Relaxed point defects in CaAl2O4 (Pnma)

Each is one defect in a periodic cell, named by the atoms that it adds and removes. Nearby atoms may have rearranged, and its site needn't be the most stable one. Unless it was free, the lattice is the bulk crystal's, which may come from another functional.

One interstitial F atom (Al32Ca16FO64, charge -1), loosely relaxed in r2SCAN:
113
Lattice="-8.9067 -5.7335 0 8.9067 -5.7335 0 0 -5.7335 10.3144" pbc="T T T"
O -3.436 -7.882 0.188
O 5.472 -7.881 0.201
O -3.408 -4.988 0.203
O 5.499 -5.041 0.204
O -0.68 -10.744 0.731
O -0.699 -7.881 0.743
O -0.681 -5.02 0.732
O -0.662 -2.146 0.731
O 1.909 -2.138 0.714
Al -5.189 -7.881 0.971
Al -5.173 -5.017 1.043
Al 3.733 -5.012 1.047
Al 0.534 -9.328 1.142
Al 3.731 -7.882 1.059
Al -8.279 -6.489 1.07
Al 0.532 -6.431 1.143
Al 0.634 -3.529 1.084
O 1.811 -10.77 1.571
Ca -2.307 -9.321 1.603
O 1.801 -7.881 1.58
Ca 6.635 -6.45 1.619
Ca -2.308 -6.442 1.604
O 1.811 -4.989 1.576
Ca -2.272 -3.58 1.617
O -4.721 -9.304 2.208
O 4.207 -9.316 2.224
O -4.723 -6.46 2.205
O 4.208 -6.449 2.225
F -7.615 -7.908 2.68
O -0.243 -9.306 2.935
O -0.244 -6.46 2.937
O -0.372 -12.11 2.957
O -0.39 -3.661 2.96
Ca 2.138 -9.306 3.536
Ca 2.138 -6.461 3.535
O -2.68 -10.726 3.586
O -2.657 -7.883 3.566
O 6.226 -7.882 3.595
O -2.686 -5.041 3.589
Ca 2.172 -12.107 3.71
Ca 2.184 -3.667 3.735
Al -3.905 -9.311 4.004
Al 4.991 -9.309 4.019
Al -3.911 -6.454 4.005
Al 4.994 -6.458 4.02
Al -0.769 -10.74 4.104
Al -0.737 -7.883 4.096
Al 8.184 -7.885 4.081
Al -0.774 -5.028 4.106
O 3.771 -10.724 4.433
O -5.14 -7.882 4.431
O 3.742 -7.883 4.427
O 3.779 -5.047 4.435
O 0.982 -10.723 4.985
O 1.003 -7.884 4.958
O 0.978 -5.047 4.987
O 0.973 -13.617 5.068
O -1.049 -12.177 5.38
O -1.042 -9.306 5.353
O 7.856 -9.323 5.384
O -1.045 -6.462 5.354
O -3.776 -12.191 5.909
O -3.776 -9.314 5.893
O 5.128 -9.311 5.907
O -3.778 -6.452 5.895
Al 0.67 -12.188 6.248
Al 0.71 -9.314 6.224
Al 0.709 -6.453 6.224
Al -4.995 -10.758 6.314
Al 3.907 -10.742 6.313
Al -8.24 -9.311 6.25
Al -5.008 -7.882 6.311
Al 3.884 -7.883 6.321
O 2.632 -12.178 6.731
O -6.273 -9.322 6.727
O 2.632 -9.32 6.746
O 2.633 -6.446 6.746
Ca -2.174 -13.617 6.769
Ca 6.735 -10.757 6.769
Ca -2.168 -10.743 6.768
Ca -2.174 -7.883 6.767
O 0.194 -13.616 7.426
O 0.199 -10.762 7.373
O 0.207 -7.883 7.362
O 0.197 -5.002 7.373
O 4.701 -10.769 8.075
O -4.202 -10.728 8.073
O -4.238 -7.882 8.091
O 4.696 -7.883 8.084
O -1.82 -15.052 8.739
Ca 2.291 -13.614 8.711
O -1.819 -12.179 8.739
Ca 2.287 -10.754 8.691
Ca -6.619 -10.741 8.689
O -1.839 -9.307 8.72
O -1.841 -6.457 8.719
Ca 2.283 -7.881 8.771
Al -0.562 -7.882 9.148
Al -0.555 -13.614 9.182
Al -3.71 -12.165 9.234
Al -0.567 -10.754 9.169
Al 8.339 -10.741 9.165
Al 5.194 -9.333 9.235
Al 5.183 -12.187 9.259
Al -3.723 -9.31 9.259
O 0.626 -9.367 9.49
O 0.624 -6.394 9.483
O 0.685 -15.04 9.575
O 0.685 -12.189 9.576
O -5.384 -12.094 10.032
O 3.519 -9.4 10.037
O 3.438 -12.19 10.115
O -5.469 -9.306 10.113

One interstitial F atom (Al32Ca16FO64, charge +1), loosely relaxed in r2SCAN:
113
Lattice="-8.9067 -5.7335 0 8.9067 -5.7335 0 0 -5.7335 10.3144" pbc="T T T"
O -3.457 -7.908 0.217
O 5.414 -7.913 0.191
O 5.444 -5.044 0.218
F -3.498 -5.165 0.399
O -0.706 -2.164 0.718
O -0.707 -10.777 0.762
O -0.703 -7.927 0.772
O -0.686 -5.099 0.81
Al -5.199 -7.918 1.087
Al 3.703 -7.897 1.095
Al 3.705 -5.046 1.079
Al 0.515 -9.345 1.174
Al -8.392 -6.481 1.176
Al 0.551 -6.495 1.188
Al -5.329 -5.069 1.154
Al 0.54 -3.613 1.155
O 1.769 -10.782 1.62
Ca -2.322 -9.363 1.636
O 1.804 -7.922 1.596
Ca 6.586 -6.479 1.618
O 1.807 -5.044 1.593
Ca -2.29 -3.596 1.609
O 1.792 -2.172 1.583
Ca -2.274 -6.542 1.713
O 4.201 -9.358 2.223
O -4.699 -9.342 2.24
O 4.212 -6.476 2.239
O -4.732 -6.481 2.254
O -0.253 -3.597 2.937
O -0.254 -12.21 2.951
O -0.246 -9.345 2.954
O -0.226 -6.488 2.961
O -2.657 -10.771 3.6
Ca 2.13 -9.333 3.585
O -2.663 -7.906 3.631
O 6.25 -7.906 3.58
Ca -6.795 -6.478 3.591
Ca 2.155 -6.464 3.564
O -2.662 -5.044 3.575
Ca 2.133 -3.604 3.553
Al -3.928 -9.344 4.034
Al 4.994 -9.34 4.017
Al -3.949 -6.462 4.027
Al 4.997 -6.469 4.033
Al -0.745 -10.771 4.12
Al -0.701 -7.909 4.112
Al 8.159 -7.903 4.113
Al -0.733 -5.03 4.107
O 3.738 -10.761 4.419
O -5.169 -7.909 4.433
O 3.762 -7.903 4.421
O 3.754 -5.038 4.427
O 0.99 -10.768 4.992
O -7.915 -7.905 4.981
O 1.015 -7.897 4.964
O 1.013 -5.024 4.968
O -1.008 -6.441 5.35
O -1.041 -12.2 5.375
O -1.02 -9.326 5.374
O 7.872 -9.335 5.361
O -3.78 -12.198 5.928
O -3.803 -9.341 5.927
O 5.123 -9.339 5.902
O -3.823 -6.443 5.9
Al 0.697 -12.205 6.24
Al -8.203 -9.333 6.227
Al 0.713 -9.325 6.247
Al 0.737 -6.448 6.217
Al -5.024 -10.775 6.304
Al 3.878 -10.758 6.31
Al -5.066 -7.898 6.304
Al 3.888 -7.911 6.296
Ca -2.221 -7.815 6.602
O 2.608 -12.203 6.75
O 2.626 -9.341 6.745
O 2.649 -6.462 6.739
Ca -2.169 -13.641 6.771
Ca -2.159 -10.751 6.8
Ca 6.738 -10.749 6.79
O -6.283 -9.337 6.762
O 0.206 -13.644 7.403
O 0.207 -10.792 7.423
O 0.312 -7.842 7.379
O 0.222 -5.023 7.393
O 4.664 -10.771 8.108
O -4.27 -7.882 8.086
O 4.653 -7.94 8.092
O -4.253 -10.787 8.172
O -1.586 -8.977 8.3
Ca 2.245 -13.635 8.717
Ca -6.646 -10.787 8.69
Ca 2.288 -10.775 8.715
Ca 2.305 -7.919 8.713
O -1.834 -15.074 8.761
O -1.847 -12.277 8.778
O -1.812 -6.408 8.758
Al -0.47 -7.785 9.137
Al -0.583 -13.674 9.197
Al -3.762 -12.312 9.211
Al -0.526 -10.872 9.247
Al 8.331 -10.747 9.19
Al -3.924 -9.256 9.213
Al 5.169 -12.185 9.265
O -2.146 -9.812 9.327
Al 5.165 -9.362 9.278
O 0.672 -15.081 9.601
O 0.673 -12.237 9.61
O 0.639 -9.365 9.592
O 0.709 -6.443 9.605
O -5.453 -12.188 10.139
O 3.411 -12.214 10.128
O 3.42 -9.341 10.135
O -5.482 -9.399 10.151

One interstitial F atom (Al32Ca16FO64, atomic moments summing to 0.9 μB), loosely relaxed in r2SCAN:
113
Lattice="-8.9067 -5.7335 0 8.9067 -5.7335 0 0 -5.7335 10.3144" pbc="T T T"
O -3.406 -7.88 0.182
O 5.464 -7.881 0.202
O -3.429 -5.004 0.199
O 5.478 -5.025 0.201
O -0.699 -10.735 0.725
O -0.697 -7.88 0.739
O -0.7 -5.025 0.728
O -0.66 -2.145 0.754
O 1.931 -2.089 0.841
Al -5.088 -7.879 0.989
Al -5.186 -5.02 1.045
Al 3.722 -5.005 1.049
Al 0.536 -9.307 1.138
Al 3.721 -7.88 1.057
Al -8.377 -6.404 1.101
Al 0.534 -6.448 1.139
Al 0.526 -3.61 1.12
O 1.796 -10.77 1.574
Ca -2.298 -9.32 1.608
O 1.801 -7.878 1.577
Ca -2.299 -6.441 1.611
Ca 6.597 -6.448 1.62
O 1.795 -4.978 1.58
Ca -2.314 -3.582 1.62
O -4.714 -9.296 2.208
O 4.202 -9.319 2.222
O -4.715 -6.464 2.204
O 4.202 -6.443 2.223
F -7.549 -7.938 2.581
O -0.341 -12.123 2.939
O -0.24 -9.308 2.93
O -0.242 -6.458 2.932
O -0.375 -3.653 2.945
Ca 2.139 -9.306 3.538
Ca 2.139 -6.465 3.538
O -2.67 -10.732 3.582
O -2.651 -7.883 3.567
O 6.231 -7.882 3.589
O -2.68 -5.038 3.586
Ca 2.18 -12.115 3.709
Ca 2.201 -3.675 3.754
Al -3.891 -9.312 4.014
Al 4.988 -9.314 4.02
Al -3.901 -6.454 4.015
Al 4.993 -6.457 4.021
Al -0.761 -10.742 4.1
Al -0.735 -7.884 4.097
Al 8.159 -7.887 4.087
Al -0.77 -5.029 4.104
O 3.772 -10.73 4.43
O -5.133 -7.883 4.431
O 3.747 -7.884 4.42
O 3.787 -5.046 4.434
O 0.973 -13.619 5.023
O 0.985 -10.728 4.98
O 1.004 -7.885 4.959
O 0.979 -5.046 4.986
O -1.044 -12.18 5.368
O -1.039 -9.309 5.351
O 7.859 -9.323 5.375
O -1.043 -6.462 5.353
O -3.772 -12.192 5.907
O -3.773 -9.316 5.899
O 5.13 -9.313 5.905
O -3.777 -6.451 5.9
Al 0.677 -12.186 6.24
Al -8.236 -9.314 6.244
Al 0.709 -9.315 6.218
Al 0.706 -6.455 6.22
Al -4.994 -10.76 6.315
Al 3.905 -10.744 6.312
Al -5.004 -7.883 6.312
Al 3.897 -7.884 6.304
O 2.629 -12.18 6.724
O -6.276 -9.323 6.717
O 2.633 -9.316 6.743
O 2.635 -6.452 6.743
Ca -2.171 -13.618 6.769
Ca 6.734 -10.757 6.766
Ca -2.165 -10.745 6.765
Ca -2.17 -7.884 6.771
O 0.204 -13.615 7.409
O 0.207 -10.754 7.379
O 0.215 -7.885 7.372
O 0.204 -5.011 7.379
O 4.691 -10.764 8.08
O -4.211 -10.734 8.078
O -4.238 -7.883 8.094
O 4.695 -7.883 8.082
O -1.82 -15.052 8.731
Ca 2.289 -13.614 8.706
O -1.818 -12.177 8.731
Ca 2.288 -10.751 8.698
Ca -6.619 -10.742 8.691
O -1.829 -9.307 8.733
Ca 2.291 -7.883 8.696
O -1.831 -6.456 8.732
Al -0.558 -13.614 9.175
Al -3.708 -12.167 9.227
Al -0.564 -10.752 9.159
Al 8.339 -10.74 9.155
Al 5.194 -9.33 9.23
Al -0.559 -7.881 9.161
Al 5.176 -12.185 9.258
Al -3.73 -9.312 9.257
O 0.648 -9.344 9.533
O 0.645 -6.414 9.52
O 0.681 -15.043 9.572
O 0.681 -12.184 9.574
O -5.41 -12.142 10.043
O 3.43 -12.181 10.117
O -5.476 -9.313 10.114
O 3.495 -9.348 10.054
